Relaxed structures from a DFT study of RuAl (Pm-3m); in tension along [221]

They can include metastable forms, forms that only their symmetry keeps from distorting, and reference structures, such as a clean host or a free molecule. Many lattices were held, and may come from another functional.

The crystal (RuAl), relaxed in r2SCAN with its tensile strain held at 1% and its other strains free:
{"group": "C2/m", "cell": {"a": 4.253, "b": 4.208, "c": 2.975, "beta": 90.44}, "sites": [["Al", "2d", 0, 0.5, 0.5], ["Ru", "2a", 0, 0, 0]]}

The crystal (RuAl), relaxed in r2SCAN with its tensile strain held at 2.5% and its other strains free:
{"group": "C2/m", "cell": {"a": 4.308, "b": 4.197, "c": 2.966, "beta": 91.11}, "sites": [["Al", "2d", 0, 0.5, 0.5], ["Ru", "2a", 0, 0, 0]]}

The crystal (RuAl), relaxed in r2SCAN with its tensile strain held at 5% and its other strains free:
{"group": "C2/m", "cell": {"a": 4.397, "b": 4.18, "c": 2.956, "beta": 92.31}, "sites": [["Al", "2d", 0, 0.5, 0.5], ["Ru", "2a", 0, 0, 0]]}

The crystal (RuAl), relaxed in r2SCAN with its tensile strain held at 7.5% and its other strains free:
{"group": "C2/m", "cell": {"a": 4.484, "b": 4.162, "c": 2.95, "beta": 93.56}, "sites": [["Al", "2d", 0, 0.5, 0.5], ["Ru", "2a", 0, 0, 0]]}

The crystal (RuAl), relaxed in r2SCAN with its tensile strain held at 10% and its other strains free:
{"group": "C2/m", "cell": {"a": 4.569, "b": 4.142, "c": 2.949, "beta": 94.87}, "sites": [["Al", "2d", 0, 0.5, 0.5], ["Ru", "2a", 0, 0, 0]]}

The crystal (RuAl), relaxed in r2SCAN with its tensile strain held at 12.5% and its other strains free:
{"group": "C2/m", "cell": {"a": 4.65, "b": 4.121, "c": 2.952, "beta": 96.29}, "sites": [["Al", "2d", 0, 0.5, 0.5], ["Ru", "2a", 0, 0, 0]]}

The crystal (RuAl), relaxed in r2SCAN with its tensile strain held at 15% and its other strains free:
{"group": "C2/m", "cell": {"a": 4.727, "b": 4.1, "c": 2.96, "beta": 97.84}, "sites": [["Al", "2d", 0, 0.5, 0.5], ["Ru", "2a", 0, 0, 0]]}

The crystal (RuAl), relaxed in r2SCAN with its tensile strain held at 20% and its other strains free:
{"group": "C2/m", "cell": {"a": 4.867, "b": 4.053, "c": 2.995, "beta": 101.33}, "sites": [["Al", "2b", 0, 0.5, 0], ["Ru", "2c", 0, 0, 0.5]]}

The crystal (RuAl), relaxed in r2SCAN with its tensile strain held at 22.5% and its other strains free:
{"group": "C2/m", "cell": {"a": 4.931, "b": 4.025, "c": 3.022, "beta": 103.21}, "sites": [["Al", "2b", 0, 0.5, 0], ["Ru", "2c", 0, 0, 0.5]]}

The crystal (RuAl), relaxed in r2SCAN with its tensile strain held at 17.5% and its other strains free:
{"group": "C2/m", "cell": {"a": 4.799, "b": 4.077, "c": 2.975, "beta": 99.53}, "sites": [["Al", "2d", 0, 0.5, 0.5], ["Ru", "2a", 0, 0, 0]]}

The crystal (RuAl), relaxed in PBEsol with its tensile strain held at 1% and its other strains free:
{"group": "C2/m", "cell": {"a": 4.247, "b": 4.203, "c": 2.97, "beta": 90.44}, "sites": [["Al", "2d", 0, 0.5, 0.5], ["Ru", "2a", 0, 0, 0]]}

The crystal (RuAl), relaxed in PBEsol with its tensile strain held at 2.5% and its other strains free:
{"group": "C2/m", "cell": {"a": 4.303, "b": 4.193, "c": 2.961, "beta": 91.1}, "sites": [["Al", "2d", 0, 0.5, 0.5], ["Ru", "2a", 0, 0, 0]]}

The crystal (RuAl), relaxed in PBEsol with its tensile strain held at 5% and its other strains free:
{"group": "C2/m", "cell": {"a": 4.392, "b": 4.177, "c": 2.95, "beta": 92.29}, "sites": [["Al", "2d", 0, 0.5, 0.5], ["Ru", "2a", 0, 0, 0]]}

The crystal (RuAl), relaxed in PBEsol with its tensile strain held at 7.5% and its other strains free:
{"group": "C2/m", "cell": {"a": 4.479, "b": 4.161, "c": 2.943, "beta": 93.55}, "sites": [["Al", "2d", 0, 0.5, 0.5], ["Ru", "2a", 0, 0, 0]]}

The crystal (RuAl), relaxed in PBEsol with its tensile strain held at 10% and its other strains free:
{"group": "C2/m", "cell": {"a": 4.564, "b": 4.142, "c": 2.941, "beta": 94.87}, "sites": [["Al", "2d", 0, 0.5, 0.5], ["Ru", "2a", 0, 0, 0]]}

The crystal (RuAl), relaxed in PBEsol with its tensile strain held at 12.5% and its other strains free:
{"group": "C2/m", "cell": {"a": 4.645, "b": 4.122, "c": 2.943, "beta": 96.27}, "sites": [["Al", "2d", 0, 0.5, 0.5], ["Ru", "2a", 0, 0, 0]]}

The crystal (RuAl), relaxed in PBEsol with its tensile strain held at 15% and its other strains free:
{"group": "C2/m", "cell": {"a": 4.723, "b": 4.101, "c": 2.95, "beta": 97.78}, "sites": [["Al", "2d", 0, 0.5, 0.5], ["Ru", "2a", 0, 0, 0]]}

The crystal (RuAl), relaxed in PBEsol with its tensile strain held at 20% and its other strains free:
{"group": "C2/m", "cell": {"a": 4.866, "b": 4.059, "c": 2.979, "beta": 101.2}, "sites": [["Al", "2b", 0, 0.5, 0], ["Ru", "2c", 0, 0, 0.5]]}

The crystal (RuAl), relaxed in PBEsol with its tensile strain held at 22.5% and its other strains free:
{"group": "C2/m", "cell": {"a": 4.934, "b": 4.034, "c": 3.001, "beta": 102.99}, "sites": [["Al", "2b", 0, 0.5, 0], ["Ru", "2c", 0, 0, 0.5]]}

The crystal (RuAl), relaxed in PBEsol with its tensile strain held at 25% and its other strains free:
{"group": "C2/m", "cell": {"a": 5.003, "b": 4.013, "c": 3.024, "beta": 104.72}, "sites": [["Al", "2b", 0, 0.5, 0], ["Ru", "2c", 0, 0, 0.5]]}

The crystal (RuAl), relaxed in PBEsol with its tensile strain held at 17.5% and its other strains free:
{"group": "C2/m", "cell": {"a": 4.797, "b": 4.081, "c": 2.962, "beta": 99.44}, "sites": [["Al", "2d", 0, 0.5, 0.5], ["Ru", "2a", 0, 0, 0]]}

The crystal (RuAl), relaxed in RPBE with its tensile strain held at 1% and its other strains free:
{"group": "C2/m", "cell": {"a": 4.309, "b": 4.264, "c": 3.014, "beta": 90.44}, "sites": [["Al", "2d", 0, 0.5, 0.5], ["Ru", "2a", 0, 0, 0]]}

The crystal (RuAl), relaxed in RPBE with its tensile strain held at 2.5% and its other strains free:
{"group": "C2/m", "cell": {"a": 4.365, "b": 4.254, "c": 3.005, "beta": 91.1}, "sites": [["Al", "2d", 0, 0.5, 0.5], ["Ru", "2a", 0, 0, 0]]}

The crystal (RuAl), relaxed in RPBE with its tensile strain held at 5% and its other strains free:
{"group": "C2/m", "cell": {"a": 4.456, "b": 4.238, "c": 2.994, "beta": 92.29}, "sites": [["Al", "2d", 0, 0.5, 0.5], ["Ru", "2a", 0, 0, 0]]}

The crystal (RuAl), relaxed in RPBE with its tensile strain held at 7.5% and its other strains free:
{"group": "C2/m", "cell": {"a": 4.544, "b": 4.22, "c": 2.988, "beta": 93.55}, "sites": [["Al", "2d", 0, 0.5, 0.5], ["Ru", "2a", 0, 0, 0]]}

The crystal (RuAl), relaxed in RPBE with its tensile strain held at 10% and its other strains free:
{"group": "C2/m", "cell": {"a": 4.629, "b": 4.201, "c": 2.986, "beta": 94.88}, "sites": [["Al", "2d", 0, 0.5, 0.5], ["Ru", "2a", 0, 0, 0]]}

The crystal (RuAl), relaxed in RPBE with its tensile strain held at 12.5% and its other strains free:
{"group": "C2/m", "cell": {"a": 4.711, "b": 4.18, "c": 2.99, "beta": 96.31}, "sites": [["Al", "2d", 0, 0.5, 0.5], ["Ru", "2a", 0, 0, 0]]}

The crystal (RuAl), relaxed in RPBE with its tensile strain held at 15% and its other strains free:
{"group": "C2/m", "cell": {"a": 4.79, "b": 4.158, "c": 2.998, "beta": 97.84}, "sites": [["Al", "2d", 0, 0.5, 0.5], ["Ru", "2a", 0, 0, 0]]}

The crystal (RuAl), relaxed in RPBE with its tensile strain held at 20% and its other strains free:
{"group": "C2/m", "cell": {"a": 4.933, "b": 4.113, "c": 3.031, "beta": 101.3}, "sites": [["Al", "2d", 0, 0.5, 0.5], ["Ru", "2a", 0, 0, 0]]}

The crystal (RuAl), relaxed in RPBE with its tensile strain held at 22.5% and its other strains free:
{"group": "C2/m", "cell": {"a": 5.001, "b": 4.087, "c": 3.055, "beta": 103.08}, "sites": [["Al", "2d", 0, 0.5, 0.5], ["Ru", "2a", 0, 0, 0]]}

The crystal (RuAl), relaxed in RPBE with its tensile strain held at 17.5% and its other strains free:
{"group": "C2/m", "cell": {"a": 4.864, "b": 4.136, "c": 3.012, "beta": 99.5}, "sites": [["Al", "2d", 0, 0.5, 0.5], ["Ru", "2a", 0, 0, 0]]}
